Relaxed structures: Fd-3m LiGa(110) on F-43m CdSe(110)

1 cell of LiGa(110) on 1 of CdSe(110), with [1-10] along [1-10]; the film is strained by −0.5% and −0.5% in the plane and +0.3% along its normal. The learned potential PET-MAD placed the film on the substrate, for up to three pairs of terminations. DFT then relaxed up to 6 Å on each side of the interface, with the rest of the substrate held and the rest of the film rigid, and the same atoms of each slab alone.

The interface (11 Cd, 12 Ga, 12 Li and 11 Se atoms), relaxed in r2SCAN+rVV10:
46
Lattice="4.3211 0 0 0 6.1109 0 0 0 50.4" pbc="T T F"
Se 2.166 1.693 7.606
Cd 0.005 0.479 8.338
Cd 2.165 3.071 9.83
Se 0.004 4.598 10
Se 2.165 1.574 12.068
Cd 0.005 0.041 12.157
Cd 2.161 3.055 14.262
Se 0 4.583 14.262
Cd 0 0 16.423
Se 2.161 1.528 16.423
Cd 2.161 3.055 18.583
Se 0 4.583 18.583
Cd 0 0 20.744
Se 2.161 1.528 20.744
Cd 2.161 3.055 22.904
Se 0 4.583 22.904
Cd 4.316 0.021 25.017
Se 2.156 1.533 25.069
Cd 2.153 3.175 27.09
Se 4.314 4.708 27.291
Se 2.153 1.808 29.482
Li 4.313 3.208 29.61
Cd 4.313 6.091 29.635
Li 2.152 0.221 31.633
Ga 2.153 3.224 31.831
Ga 4.313 4.638 31.815
Li 4.313 2.932 33.681
Ga 4.313 0.107 33.861
Ga 2.152 1.552 33.92
Li 2.152 4.71 33.94
Li 4.315 1.582 36.044
Ga 4.314 4.598 36.041
Li 2.155 0.035 36.104
Ga 2.154 3.111 36.066
Ga 4.315 0.025 38.267
Ga 2.154 1.563 38.267
Li 4.312 3.093 38.28
Li 2.155 4.61 38.28
Li 2.153 0.005 40.445
Li 4.313 1.586 40.444
Ga 2.15 3.107 40.486
Ga 4.311 4.594 40.49
Ga 4.312 0.104 42.617
Ga 2.151 1.494 42.618
Li 4.307 2.976 42.885
Li 2.147 4.727 42.874

The strained slab of Fd-3m LiGa(110) alone (12 Ga and 12 Li atoms), relaxed in r2SCAN+rVV10:
24
Lattice="4.3211 0 0 0 6.1109 0 0 0 25.6" pbc="T T F"
Li 2.153 5.992 6.941
Li 4.313 1.686 6.986
Ga 2.153 3.159 7.338
Ga 4.313 4.529 7.343
Ga 4.312 0.058 9.421
Ga 2.152 1.519 9.412
Li 4.312 3.038 9.498
Li 2.152 4.655 9.489
Li 2.153 0.038 11.678
Li 4.314 1.544 11.683
Ga 2.153 3.084 11.695
Ga 4.314 4.608 11.697
Ga 4.314 0.021 13.901
Ga 2.153 1.56 13.901
Li 4.311 3.089 13.913
Li 2.154 4.606 13.914
Li 2.152 0.001 16.079
Li 4.312 1.583 16.078
Ga 2.15 3.103 16.12
Ga 4.31 4.59 16.124
Ga 4.312 0.1 18.25
Ga 2.15 1.49 18.252
Li 4.306 2.972 18.519
Li 2.146 4.723 18.508
